Relaxed structures from a DFT study of Cl substituting for Mo at the (103)[010] symmetric tilt grain boundary in C11b MoSi2

They can include metastable forms and reference structures, such as a clean host or a free molecule. Learned potentials proposed many of the starting structures, and made any amorphous part.

A periodic cell (1 Cl, 59 Mo and 120 Si atoms), relaxed in r2SCAN with the first 15 atoms held:
180
Lattice="8.0044 6.1925 0 -8.0044 6.1925 0 0 0 24.2458" pbc="T T T"
Si -2.401 2.335 0
Si 0.8 2.334 0
Mo -4.002 4.344 0
Mo -0.8 4.344 0
Mo 2.401 4.343 0
Mo 5.603 4.344 0
Si -5.603 6.363 0
Si -2.401 6.364 0
Si 0.8 6.364 0
Si 4.002 6.364 0
Si 7.204 6.364 0
Si -4.002 8.527 0
Si -0.8 8.527 0
Si 2.401 8.527 0
Mo 0.8 10.536 0
Mo -0.785 1.864 2.019
Si -2.393 3.919 2.016
Si 0.807 3.918 2.015
Si 4.008 3.919 2.011
Si -7.193 5.999 2.014
Si -3.994 5.998 2.015
Si -0.79 5.998 2.015
Si 2.409 5.999 2.014
Si 5.613 6 2.013
Mo -5.59 8.055 2.008
Mo -2.384 8.055 2.017
Mo 0.821 8.055 2.008
Mo 4.02 8.056 2.019
Si -0.789 10.111 2.011
Si 2.412 10.111 2.015
Si 0.809 1.437 4.02
Si -3.99 3.523 4.045
Si -0.794 3.523 4.045
Si 2.406 3.524 4.034
Mo -5.593 5.579 4.034
Mo -2.393 5.584 4.035
Mo 0.808 5.579 4.035
Mo 4.009 5.584 4.026
Mo 7.214 5.584 4.026
Si -4.001 7.632 4.015
Si -0.785 7.632 4.015
Si 2.41 7.629 4.021
Si 5.612 7.631 4.023
Si -2.392 9.726 4.021
Si 0.815 9.717 4.034
Mo 0.801 3.1 6.05
Mo 3.99 3.095 6.012
Si -3.995 5.151 6.035
Si -0.791 5.151 6.035
Si 2.422 5.151 6.045
Si 5.611 5.168 6.022
Si -2.393 7.224 6.044
Mo -0.773 9.288 6.012
Mo 2.416 9.292 6.05
Si 0.796 11.344 6.045
Si -0.79 1.043 6.063
Mo -2.394 3.098 6.06
Si -5.602 7.23 6.07
Si 0.817 7.231 6.069
Si 4.009 7.236 6.063
Si -2.394 8.875 7.875
Si 2.39 2.696 8.031
Si 0.826 8.889 8.03
Si -0.792 2.671 8.061
Si -5.589 4.765 8.066
Si -2.394 4.755 8.09
Si 0.801 4.764 8.066
Si 4.05 4.756 8.095
Mo -7.194 6.8 8.078
Mo -3.988 6.824 8.101
Mo -0.801 6.825 8.101
Mo 2.405 6.802 8.078
Mo 5.611 6.827 8.063
Si 4.008 8.863 8.061
Si -0.833 10.948 8.095
Si 0.759 2.242 10.105
Si -2.395 2.282 10.098
Mo -4.003 4.333 10.095
Mo -0.779 4.332 10.095
Mo 2.397 4.329 10.113
Si -5.647 6.32 10.114
Si 0.856 6.321 10.113
Si 4.111 6.309 10.122
Si 7.106 6.309 10.123
Si -2.396 6.374 10.125
Si -4.25 8.338 10.087
Si -0.542 8.34 10.083
Si 2.455 8.436 10.105
Mo 0.822 10.521 10.116
Cl -2.393 9.592 10.357
Mo -0.802 1.864 12.141
Si -2.402 3.871 12.133
Si 0.789 3.859 12.147
Si -7.203 6.025 12.148
Si -3.998 6.005 12.148
Si -0.805 6.006 12.148
Si 2.4 6.026 12.147
Si 5.604 6.051 12.111
Mo -5.613 8.033 12.138
Mo 0.809 8.034 12.139
Mo 4.004 8.057 12.141
Si 2.412 10.052 12.148
Mo -2.403 8.015 12.193
Si 3.845 3.905 12.255
Si -0.647 10.1 12.257
Mo 5.597 4.339 14.085
Si -2.408 2.281 14.162
Si 0.777 2.277 14.176
Mo -4.014 4.33 14.168
Mo -0.809 4.33 14.167
Mo 2.378 4.325 14.205
Si -5.608 6.381 14.171
Si -2.407 6.376 14.179
Si 0.793 6.381 14.17
Si 4.002 6.396 14.163
Si 7.194 6.396 14.165
Si -4.014 8.45 14.173
Si -0.799 8.45 14.174
Si 2.413 8.469 14.177
Mo 0.807 10.517 14.21
Si -0.809 2.666 16.201
Si 2.39 2.666 16.207
Si -5.592 4.757 16.192
Si -2.409 4.753 16.18
Si 0.775 4.758 16.191
Si 3.989 4.751 16.177
Mo -7.21 6.802 16.178
Mo -4.008 6.81 16.185
Mo -0.809 6.809 16.185
Mo 2.393 6.8 16.177
Mo 5.596 6.792 16.173
Si -2.408 8.868 16.199
Si 0.798 8.858 16.208
Si 3.996 8.859 16.201
Si -0.801 10.944 16.178
Si -0.81 1.04 18.187
Mo -2.409 3.092 18.198
Mo 0.789 3.094 18.203
Mo 3.996 3.096 18.198
Si 2.393 5.148 18.218
Si -4.008 5.151 18.223
Si -0.811 5.151 18.223
Si 5.595 5.15 18.217
Si -5.613 7.234 18.191
Si -2.41 7.234 18.191
Si 0.793 7.233 18.19
Si 3.994 7.232 18.187
Mo -0.81 9.288 18.198
Mo 2.397 9.286 18.204
Si 0.792 11.341 18.218
Si 0.791 1.437 20.229
Si -4.011 3.521 20.206
Si -0.81 3.521 20.206
Si 2.391 3.523 20.205
Mo -5.612 5.58 20.217
Mo -2.41 5.58 20.218
Mo 0.792 5.58 20.217
Mo 3.994 5.579 20.216
Mo 7.195 5.579 20.216
Si -4.011 7.63 20.229
Si -0.809 7.63 20.229
Si 2.393 7.629 20.229
Si 5.594 7.628 20.228
Si -2.411 9.715 20.206
Si 0.792 9.715 20.205
Mo -0.817 1.861 22.231
Mo 2.384 1.862 22.227
Si -2.41 3.917 22.234
Si 0.792 3.917 22.232
Si 3.993 3.917 22.232
Si -7.213 5.998 22.234
Si -4.012 5.998 22.235
Si -0.809 5.998 22.235
Si 2.392 5.998 22.234
Si 5.594 5.998 22.234
Mo -2.419 8.054 22.232
Mo 0.783 8.055 22.227
Mo 3.984 8.054 22.231
Si -0.808 10.11 22.232
Si 2.393 10.109 22.232

A periodic cell (1 Cl, 59 Mo and 120 Si atoms), relaxed in r2SCAN with the first 15 atoms held:
180
Lattice="8.0044 6.1925 0 -8.0044 6.1925 0 0 0 24.2458" pbc="T T T"
Si -2.401 2.335 0
Si 0.8 2.334 0
Mo -4.002 4.344 0
Mo -0.8 4.344 0
Mo 2.401 4.343 0
Mo 5.603 4.344 0
Si -5.603 6.363 0
Si -2.401 6.364 0
Si 0.8 6.364 0
Si 4.002 6.364 0
Si 7.204 6.364 0
Si -4.002 8.527 0
Si -0.8 8.527 0
Si 2.401 8.527 0
Mo 0.8 10.536 0
Mo -0.756 1.862 2.015
Si -2.378 3.917 2.015
Si 0.825 3.917 2.014
Si 4.026 3.917 2.015
Si -7.18 5.998 2.012
Si -3.977 5.998 2.011
Si -0.774 5.997 2.011
Si 2.428 5.998 2.012
Si 5.628 5.998 2.013
Mo -5.558 8.055 2.013
Mo -2.355 8.055 2.014
Mo 0.847 8.055 2.013
Mo 4.048 8.055 2.015
Si -0.777 10.11 2.016
Si 2.425 10.109 2.014
Si 0.825 1.44 4.016
Si -3.974 3.524 4.041
Si -0.77 3.525 4.042
Si 2.43 3.524 4.042
Mo -5.578 5.582 4.021
Mo -2.373 5.58 4.023
Mo 0.833 5.581 4.022
Mo 4.032 5.582 4.028
Si -3.978 7.631 4.013
Si -0.77 7.631 4.013
Si 2.432 7.632 4.016
Si 5.631 7.631 4.019
Si -2.372 9.718 4.041
Si 0.83 9.717 4.041
Mo -0.774 11.775 4.028
Mo -2.372 3.099 6.05
Mo 0.829 3.099 6.048
Si -3.98 5.153 6.021
Si -0.763 5.152 6.022
Si 2.433 5.153 6.029
Si 5.633 5.151 6.034
Si -5.582 7.24 6.046
Si -2.371 7.243 6.032
Si 0.841 7.239 6.045
Mo -3.975 9.292 6.04
Mo -0.77 9.292 6.039
Mo 2.432 9.29 6.045
Si 0.831 11.346 6.028
Si -0.772 1.043 6.062
Si 4.034 7.234 6.062
Si -2.372 4.751 8.045
Mo -3.988 6.806 8.023
Mo -0.752 6.806 8.024
Si -2.369 8.869 8.034
Si 4.031 8.861 8.05
Si -0.77 2.669 8.052
Si 2.438 2.672 8.056
Si -5.592 4.749 8.074
Si 0.848 4.752 8.077
Si 4.029 4.755 8.077
Mo -7.181 6.813 8.062
Mo 2.438 6.807 8.064
Mo 5.633 6.805 8.083
Si 0.826 8.863 8.052
Si -0.763 10.949 8.073
Si -2.372 6.395 9.892
Si -2.376 2.283 10.102
Si 0.831 2.286 10.081
Mo 2.457 4.332 10.1
Mo -3.961 4.352 10.082
Mo -0.753 4.353 10.091
Si -5.582 6.415 10.054
Si 0.839 6.41 10.059
Si 4.019 6.391 10.097
Si 7.242 6.389 10.098
Si -3.967 8.473 10.078
Si -0.766 8.478 10.076
Si 2.425 8.48 10.078
Mo -2.351 10.525 10.071
Mo 0.846 10.525 10.081
Mo -0.789 1.859 12.127
Si 4.206 3.693 12.104
Si 0.853 3.814 12.123
Si -2.398 3.89 12.134
Si -4.218 5.819 12.111
Si -0.584 5.823 12.119
Si -7.21 5.994 12.117
Si 2.41 5.991 12.122
Si 5.604 6.019 12.119
Mo -5.604 8.034 12.12
Mo 0.803 8.033 12.118
Mo 3.993 8.052 12.126
Si -1 9.884 12.136
Si 2.351 10.005 12.122
Cl -2.405 7.124 12.394
Si -2.424 2.264 14.146
Si 3.96 6.384 14.142
Si 7.195 6.387 14.144
Si 0.782 2.271 14.162
Mo -4.065 4.316 14.176
Mo -0.822 4.311 14.186
Mo 2.335 4.345 14.178
Mo 5.555 4.333 14.174
Si -5.617 6.405 14.156
Si 0.757 6.409 14.16
Si 2.369 8.459 14.158
Si -4.136 8.57 14.221
Si -0.733 8.563 14.223
Mo 0.771 10.539 14.157
Si -2.434 6.211 14.425
Mo 0.774 0.612 16.183
Si -0.823 2.65 16.199
Si 2.353 2.679 16.215
Si -2.428 4.685 16.247
Si 0.788 4.749 16.174
Si -5.648 4.751 16.171
Si 3.961 4.76 16.176
Mo -4.035 6.816 16.183
Mo -0.829 6.816 16.184
Mo 2.37 6.809 16.183
Mo 5.574 6.789 16.163
Si 3.968 8.843 16.197
Si -2.433 8.871 16.196
Si 0.789 8.873 16.21
Si -0.819 10.951 16.172
Si -0.829 1.035 18.185
Mo -2.43 3.089 18.205
Mo 0.768 3.098 18.206
Mo 3.972 3.095 18.202
Si 5.574 5.146 18.214
Si -4.041 5.153 18.228
Si -0.821 5.154 18.229
Si 2.37 5.154 18.222
Si -5.643 7.239 18.2
Si -2.431 7.244 18.202
Si 0.78 7.24 18.198
Si 3.972 7.228 18.186
Mo -0.825 9.287 18.201
Mo 2.376 9.291 18.202
Si 0.773 11.345 18.22
Si 0.77 1.438 20.232
Si -4.031 3.522 20.21
Si -0.829 3.522 20.21
Si 2.373 3.523 20.207
Mo -5.632 5.581 20.22
Mo -2.429 5.579 20.217
Mo 0.773 5.581 20.22
Mo 3.975 5.58 20.216
Mo 7.175 5.579 20.217
Si -4.032 7.631 20.232
Si -0.827 7.631 20.231
Si 2.376 7.631 20.232
Si 5.575 7.626 20.232
Si -2.43 9.717 20.206
Si 0.771 9.715 20.206
Mo -0.847 1.862 22.23
Mo 2.355 1.862 22.23
Si -2.425 3.918 22.235
Si 0.777 3.918 22.235
Si 3.979 3.918 22.233
Si -7.23 5.998 22.236
Si -4.027 5.999 22.236
Si -0.825 5.999 22.236
Si 2.377 5.998 22.236
Si 5.578 5.997 22.235
Mo -2.448 8.054 22.228
Mo 0.755 8.054 22.23
Mo 3.957 8.055 22.23
Si -0.824 10.11 22.233
Si 2.378 10.11 22.235

A periodic cell (1 Cl, 59 Mo and 120 Si atoms), relaxed in r2SCAN with the first 15 atoms held:
180
Lattice="8.0044 6.1925 0 -8.0044 6.1925 0 0 0 24.2458" pbc="T T T"
Si -2.401 2.335 0
Si 0.8 2.334 0
Mo -4.002 4.344 0
Mo -0.8 4.344 0
Mo 2.401 4.343 0
Mo 5.603 4.344 0
Si -5.603 6.363 0
Si -2.401 6.364 0
Si 0.8 6.364 0
Si 4.002 6.364 0
Si 7.204 6.364 0
Si -4.002 8.527 0
Si -0.8 8.527 0
Si 2.401 8.527 0
Mo 0.8 10.536 0
Mo -0.807 1.86 2.025
Mo 2.394 1.859 2.019
Si -2.404 3.915 2.016
Si 0.796 3.915 2.013
Si 3.999 3.916 2.013
Si -7.208 5.996 2.014
Si -4.004 5.996 2.011
Si -0.803 5.996 2.011
Si 2.401 5.996 2.013
Si 5.601 5.998 2.013
Mo -2.406 8.051 2.022
Mo 0.797 8.052 2.02
Mo 3.998 8.052 2.024
Si -0.803 10.108 2.013
Si 2.4 10.108 2.013
Si 0.794 1.433 4.02
Si -4.004 3.515 4.047
Si -0.803 3.515 4.047
Si 2.397 3.516 4.036
Mo -5.603 5.577 4.035
Mo -2.404 5.573 4.042
Mo 0.796 5.576 4.035
Mo 4 5.575 4.039
Mo 7.201 5.575 4.039
Si -4.003 7.625 4.015
Si -0.804 7.625 4.015
Si 2.402 7.625 4.02
Si 5.6 7.625 4.023
Si -2.403 9.712 4.037
Si 0.8 9.709 4.037
Si -3.999 5.146 6.034
Si -0.807 5.146 6.034
Si 2.385 5.143 6.015
Si 5.601 5.13 6.044
Mo -4.012 9.279 6.048
Mo -0.794 9.279 6.048
Si 0.813 11.336 6.015
Si -0.807 1.025 6.076
Mo -2.403 3.073 6.074
Mo 0.795 3.087 6.053
Si -5.598 7.233 6.05
Si -2.403 7.234 6.072
Si 0.792 7.233 6.051
Si 4.006 7.217 6.076
Mo 2.404 9.28 6.053
Si 3.89 4.708 8.013
Si -0.691 10.9 8.014
Si -0.796 2.675 8.054
Si 2.397 2.651 8.052
Si -5.586 4.761 8.063
Si -2.402 4.751 8.083
Si 0.781 4.761 8.063
Mo 5.602 6.748 8.127
Mo -7.197 6.804 8.073
Mo -4 6.808 8.08
Mo -0.805 6.809 8.081
Mo 2.392 6.805 8.073
Si 0.803 8.843 8.052
Si -2.402 8.875 8.056
Si 3.995 8.868 8.054
Si -2.402 2.309 10.104
Si 0.854 2.349 10.097
Mo -4.017 4.331 10.083
Mo -0.786 4.33 10.083
Mo 2.39 4.335 10.107
Si -5.561 6.415 10.102
Si -2.402 6.39 10.108
Si 0.757 6.415 10.103
Si 3.739 6.544 10.122
Si 7.466 6.544 10.121
Si -3.939 8.533 10.106
Si -0.863 8.533 10.107
Si 2.348 8.542 10.097
Mo 0.81 10.527 10.108
Cl 5.601 5.254 10.157
Mo -0.783 1.872 12.12
Si -2.401 3.886 12.13
Si -4.003 6.001 12.126
Si -0.8 6 12.126
Mo -5.617 8.032 12.133
Mo -2.402 8.008 12.13
Mo 0.814 8.032 12.134
Mo 3.985 8.065 12.121
Si 3.914 3.826 12.157
Si 0.812 3.887 12.151
Si -7.202 5.99 12.168
Si 2.399 5.991 12.168
Si -0.713 10.018 12.156
Si 2.389 10.08 12.151
Si 5.603 6.231 12.404
Mo 5.603 4.366 14.012
Si -2.401 6.38 14.148
Si -4.007 8.458 14.146
Si -0.797 8.458 14.146
Si -2.402 2.299 14.177
Si 0.81 2.287 14.164
Mo -4.008 4.329 14.161
Mo -0.797 4.329 14.161
Mo 2.4 4.329 14.191
Si -5.592 6.388 14.171
Si 0.79 6.388 14.171
Si 3.933 6.405 14.211
Si 7.274 6.405 14.211
Si 2.391 8.479 14.164
Mo 0.8 10.521 14.191
Si -0.794 2.676 16.202
Si 2.403 2.669 16.199
Si -5.596 4.756 16.181
Si -2.401 4.758 16.172
Si 0.794 4.757 16.181
Si 4.001 4.753 16.174
Mo -7.202 6.808 16.18
Mo -3.997 6.812 16.167
Mo -0.805 6.812 16.168
Mo 2.399 6.809 16.18
Mo 5.603 6.795 16.168
Si -2.401 8.862 16.185
Si 0.8 8.862 16.199
Si 3.997 8.868 16.202
Si -0.798 10.945 16.174
Si -0.8 1.045 18.188
Mo -2.4 3.097 18.191
Mo 0.802 3.098 18.196
Si -4 5.154 18.215
Si -0.801 5.154 18.215
Si 2.402 5.153 18.217
Si 5.604 5.155 18.215
Si -5.597 7.239 18.189
Si -2.401 7.237 18.185
Si 0.796 7.239 18.19
Si 4.004 7.238 18.188
Mo -3.996 9.292 18.185
Mo -0.805 9.292 18.185
Mo 2.402 9.29 18.197
Si 0.802 11.345 18.217
Si 0.803 1.44 20.226
Si -4.001 3.525 20.203
Si -0.799 3.525 20.202
Si 2.404 3.526 20.202
Mo -5.6 5.583 20.212
Mo -2.4 5.583 20.211
Mo 0.801 5.583 20.212
Mo 4.005 5.582 20.212
Mo 7.205 5.582 20.212
Si -3.999 7.634 20.226
Si -0.8 7.633 20.226
Si 2.403 7.633 20.226
Si 5.605 7.634 20.226
Si -2.4 9.719 20.202
Si 0.801 9.718 20.202
Mo -0.796 1.863 22.226
Mo 2.406 1.864 22.225
Si -2.399 3.919 22.23
Si 0.803 3.919 22.23
Si 4.004 3.919 22.23
Si -7.202 6 22.232
Si -4.001 6 22.232
Si -0.798 6 22.232
Si 2.403 6 22.232
Si 5.605 6.001 22.232
Mo -2.397 8.056 22.226
Mo 0.804 8.056 22.226
Mo 4.006 8.056 22.226
Si -0.798 10.112 22.23
Si 2.403 10.111 22.23

A periodic cell (1 Cl, 59 Mo and 120 Si atoms), relaxed in r2SCAN with the first 15 atoms held:
180
Lattice="8.0044 6.1925 0 -8.0044 6.1925 0 0 0 24.2458" pbc="T T T"
Si -2.401 2.335 0
Si 0.8 2.334 0
Mo -4.002 4.344 0
Mo -0.8 4.344 0
Mo 2.401 4.343 0
Mo 5.603 4.344 0
Si -5.603 6.363 0
Si -2.401 6.364 0
Si 0.8 6.364 0
Si 4.002 6.364 0
Si 7.204 6.364 0
Si -4.002 8.527 0
Si -0.8 8.527 0
Si 2.401 8.527 0
Mo 0.8 10.536 0
Mo -0.793 1.867 2.014
Mo 2.41 1.867 2.012
Si -2.398 3.923 2.018
Si 0.804 3.921 2.016
Si 4.005 3.921 2.015
Si -7.199 6.001 2.013
Si -3.998 6.002 2.015
Si -0.796 6.002 2.015
Si 2.405 6.001 2.013
Si 5.607 6.002 2.012
Mo -2.394 8.06 2.018
Mo 0.806 8.059 2.012
Mo 4.009 8.06 2.013
Si -0.796 10.113 2.015
Si 2.405 10.114 2.016
Si 0.809 1.446 4.017
Si -3.998 3.531 4.045
Si -0.795 3.531 4.044
Si 2.408 3.532 4.046
Mo -5.596 5.591 4.03
Mo -2.397 5.594 4.033
Mo 0.801 5.591 4.029
Mo 4.002 5.587 4.019
Mo 7.213 5.587 4.019
Si -3.995 7.641 4.023
Si -0.8 7.641 4.023
Si 2.401 7.638 4.017
Si 5.607 7.637 4.017
Si -2.397 9.729 4.044
Si 0.803 9.725 4.046
Si -0.783 1.055 6.042
Mo -2.398 3.11 6.042
Mo 0.808 3.109 6.04
Si -3.996 5.163 6.037
Si -0.8 5.163 6.037
Si 2.413 5.158 6.041
Si 5.607 5.177 6.027
Si 3.993 7.248 6.042
Mo 2.402 9.302 6.04
Si 0.796 11.35 6.041
Mo 4.011 3.113 6.059
Si -5.588 7.252 6.057
Si -2.398 7.255 6.079
Si 0.794 7.252 6.057
Mo -0.801 9.305 6.06
Si -0.793 2.689 8.045
Mo -7.175 6.825 8.046
Mo 2.38 6.825 8.045
Mo 5.607 6.862 7.993
Si 4.001 8.882 8.045
Si 2.406 2.686 8.057
Si -5.593 4.771 8.068
Si -2.398 4.762 8.086
Si 0.797 4.771 8.068
Si 4.028 4.765 8.108
Mo -3.99 6.822 8.082
Mo -0.805 6.823 8.082
Si -2.398 8.894 8.082
Si 0.802 8.878 8.057
Si -0.82 10.957 8.107
Si 3.903 6.481 9.994
Si 7.308 6.481 9.994
Si -2.398 2.241 10.078
Si 0.827 2.296 10.087
Mo -4.003 4.324 10.086
Mo -0.79 4.324 10.086
Mo 2.365 4.33 10.094
Si -5.574 6.407 10.094
Si -2.399 6.391 10.109
Si 0.777 6.407 10.094
Si -3.964 8.518 10.116
Si -0.833 8.518 10.117
Si 2.381 8.488 10.087
Mo 0.844 10.521 10.095
Cl 5.608 5.029 10.65
Mo -0.791 1.849 12.121
Si -2.401 3.851 12.109
Si 0.808 3.865 12.133
Si -7.252 5.973 12.111
Si -4.008 5.999 12.117
Si -0.793 5.999 12.117
Si 2.449 5.974 12.11
Mo -5.622 8.019 12.133
Mo -2.401 8.003 12.144
Mo 0.821 8.019 12.133
Mo 3.994 8.042 12.121
Si 2.394 10.058 12.133
Si 3.926 3.811 12.194
Si -0.724 10.004 12.194
Si 5.602 6.191 12.47
Mo -4.01 4.314 14.148
Mo -0.801 4.314 14.147
Si -2.403 6.368 14.14
Mo -2.404 10.521 14.148
Si -2.404 2.282 14.167
Si 0.801 2.267 14.153
Mo 2.392 4.31 14.199
Si -5.606 6.368 14.151
Si 0.8 6.367 14.151
Si 3.917 6.375 14.216
Si 7.285 6.375 14.215
Si -4.007 8.441 14.161
Si -0.799 8.441 14.162
Si 2.396 8.459 14.154
Mo 0.803 10.503 14.201
Si -0.8 2.659 16.195
Si 2.396 2.655 16.198
Si -5.596 4.742 16.175
Si -2.404 4.747 16.162
Si 0.787 4.742 16.174
Si 3.999 4.734 16.184
Mo -7.202 6.794 16.187
Mo -4.004 6.793 16.174
Mo -0.804 6.793 16.174
Mo 2.393 6.794 16.187
Mo 5.6 6.791 16.182
Si -2.404 8.847 16.197
Si 0.801 8.848 16.199
Si 3.997 8.852 16.195
Si -0.802 10.926 16.184
Si -0.806 1.032 18.187
Mo -2.405 3.088 18.194
Mo 0.795 3.086 18.2
Si -4.004 5.142 18.213
Si -0.806 5.142 18.213
Si 2.395 5.14 18.217
Si 5.599 5.143 18.218
Si -5.6 7.227 18.19
Si -2.405 7.224 18.184
Si 0.79 7.227 18.19
Si 4 7.224 18.187
Mo -4.005 9.279 18.2
Mo -0.805 9.279 18.2
Mo 2.401 9.279 18.201
Si 0.799 11.333 18.217
Si 0.797 1.43 20.226
Si -4.006 3.516 20.203
Si -0.805 3.516 20.203
Si 2.397 3.516 20.204
Mo -5.605 5.573 20.217
Mo -2.405 5.574 20.216
Mo 0.795 5.574 20.217
Mo 3.998 5.574 20.217
Mo 7.2 5.573 20.217
Si -4.005 7.623 20.228
Si -0.805 7.623 20.228
Si 2.398 7.623 20.226
Si 5.599 7.624 20.226
Si -2.406 9.709 20.204
Si 0.797 9.708 20.204
Mo -0.808 1.858 22.229
Mo 2.393 1.858 22.229
Si -2.405 3.914 22.231
Si 0.797 3.914 22.231
Si 3.998 3.914 22.232
Si -7.207 5.994 22.233
Si -4.006 5.993 22.234
Si -0.804 5.993 22.234
Si 2.397 5.993 22.233
Si 5.599 5.994 22.233
Mo -2.409 8.051 22.232
Mo 0.793 8.051 22.23
Mo 3.994 8.051 22.23
Si -0.804 10.107 22.232
Si 2.398 10.106 22.231

A periodic cell (60 Mo and 120 Si atoms), relaxed in r2SCAN with the first 15 atoms held:
180
Lattice="8.0044 6.1925 0 -8.0044 6.1925 0 0 0 24.2458" pbc="T T T"
Si -2.401 2.335 0
Si 0.8 2.334 0
Mo -4.002 4.344 0
Mo -0.8 4.344 0
Mo 2.401 4.343 0
Mo 5.603 4.344 0
Si -5.603 6.363 0
Si -2.401 6.364 0
Si 0.8 6.364 0
Si 4.002 6.364 0
Si 7.204 6.364 0
Si -4.002 8.527 0
Si -0.8 8.527 0
Si 2.401 8.527 0
Mo 0.8 10.536 0
Mo -0.789 1.862 2.021
Si -2.396 3.917 2.02
Si 0.806 3.917 2.02
Si 4.008 3.917 2.02
Si -7.197 5.997 2.019
Si -3.995 5.997 2.019
Si -0.793 5.997 2.019
Si 2.408 5.997 2.019
Si 5.61 5.997 2.019
Mo -5.592 8.054 2.021
Mo -2.39 8.054 2.021
Mo 0.812 8.054 2.021
Mo 4.014 8.054 2.021
Si -0.795 10.11 2.02
Si 2.407 10.11 2.02
Si 0.808 1.437 4.03
Mo -5.596 5.58 4.039
Mo -2.394 5.58 4.039
Mo 0.808 5.58 4.039
Mo 4.01 5.58 4.039
Mo 7.211 5.58 4.039
Si -3.995 7.63 4.03
Si -0.793 7.63 4.03
Si 2.409 7.629 4.03
Si 5.61 7.629 4.03
Si -3.994 3.522 4.054
Si -0.792 3.522 4.054
Si 2.409 3.522 4.054
Si -2.393 9.715 4.054
Si 0.808 9.715 4.054
Si -3.994 5.151 6.046
Si -0.792 5.151 6.046
Si 2.409 5.151 6.046
Si 5.611 5.151 6.046
Si 0.809 11.343 6.046
Si -0.792 1.041 6.076
Mo -2.393 3.096 6.061
Mo 0.808 3.096 6.061
Si -5.594 7.234 6.076
Si -2.393 7.234 6.076
Si 0.809 7.234 6.076
Si 4.011 7.234 6.076
Mo -3.994 9.289 6.061
Mo -0.793 9.289 6.061
Mo 2.409 9.289 6.061
Si -0.792 2.67 8.068
Si 2.41 2.67 8.068
Si -5.595 4.755 8.092
Si -2.393 4.755 8.092
Si 0.809 4.755 8.092
Si 4.011 4.756 8.093
Mo -7.195 6.805 8.083
Mo -3.994 6.805 8.083
Mo -0.792 6.805 8.083
Mo 2.41 6.805 8.083
Mo 5.612 6.805 8.084
Si -2.393 8.863 8.069
Si 0.809 8.862 8.068
Si 4.011 8.862 8.068
Si -0.792 10.948 8.092
Si -2.393 2.276 10.103
Si 0.809 2.276 10.102
Mo -3.987 4.331 10.101
Mo -0.786 4.331 10.101
Mo 2.415 4.331 10.1
Si -5.596 6.388 10.103
Si -2.394 6.388 10.104
Si 0.808 6.388 10.103
Si 4.009 6.389 10.103
Si 7.212 6.388 10.103
Si -3.994 8.468 10.103
Si -0.792 8.469 10.103
Si 2.409 8.468 10.102
Mo -2.386 10.524 10.103
Mo 0.816 10.524 10.1
Mo -0.8 1.85 12.123
Si -2.401 3.86 12.122
Si 0.801 3.86 12.122
Si 4.003 3.86 12.123
Si -7.203 6.02 12.122
Si -4.001 6.02 12.123
Si -0.8 6.021 12.122
Si 2.402 6.02 12.122
Si 5.604 6.02 12.123
Mo -5.602 8.043 12.123
Mo -2.401 8.043 12.123
Mo 0.801 8.043 12.123
Mo 4.003 8.043 12.123
Si -0.8 10.052 12.123
Si 2.402 10.052 12.122
Si -2.408 2.276 14.143
Si 0.794 2.276 14.143
Mo -4.016 4.331 14.144
Mo -0.813 4.331 14.144
Mo 2.389 4.331 14.144
Mo 5.59 4.331 14.146
Si -5.61 6.389 14.142
Si -2.408 6.388 14.142
Si 0.794 6.388 14.142
Si 3.996 6.388 14.142
Si 7.197 6.389 14.142
Si -4.009 8.468 14.143
Si -0.807 8.468 14.143
Si 2.394 8.469 14.142
Mo 0.787 10.524 14.144
Mo 0.793 0.613 16.162
Si -0.808 2.67 16.177
Si 2.394 2.67 16.177
Si -5.61 4.755 16.153
Si -2.409 4.755 16.153
Si 0.793 4.756 16.153
Si 3.995 4.755 16.153
Mo -4.01 6.805 16.162
Mo -0.808 6.805 16.162
Mo 2.394 6.805 16.162
Mo 5.595 6.806 16.162
Si -2.409 8.863 16.177
Si 0.793 8.863 16.177
Si 3.994 8.863 16.177
Si -0.808 10.947 16.153
Si -0.808 1.041 18.17
Mo -2.409 3.096 18.184
Mo 0.793 3.096 18.184
Mo 3.995 3.096 18.185
Si -4.01 5.151 18.199
Si -0.808 5.151 18.199
Si 2.394 5.151 18.199
Si 5.595 5.151 18.199
Si -5.611 7.234 18.17
Si -2.409 7.234 18.17
Si 0.793 7.234 18.17
Si 3.994 7.234 18.17
Mo -0.808 9.289 18.185
Mo 2.394 9.289 18.184
Si 0.793 11.343 18.199
Si 0.793 1.437 20.216
Si -4.01 3.522 20.192
Si -0.808 3.522 20.192
Si 2.394 3.522 20.192
Mo -5.61 5.58 20.207
Mo -2.408 5.58 20.207
Mo 0.793 5.58 20.207
Mo 3.995 5.58 20.207
Mo 7.197 5.58 20.207
Si -4.009 7.63 20.216
Si -0.808 7.63 20.216
Si 2.394 7.63 20.216
Si 5.596 7.63 20.216
Si -2.409 9.715 20.192
Si 0.793 9.715 20.192
Mo -0.813 1.862 22.224
Mo 2.389 1.861 22.224
Si -2.407 3.917 22.226
Si 0.795 3.917 22.226
Si 3.996 3.917 22.226
Si -7.211 5.997 22.227
Si -4.009 5.997 22.227
Si -0.807 5.997 22.227
Si 2.395 5.997 22.227
Si 5.597 5.997 22.227
Mo -2.413 8.054 22.225
Mo 0.788 8.054 22.224
Mo 3.99 8.054 22.224
Si -0.806 10.11 22.226
Si 2.395 10.11 22.226
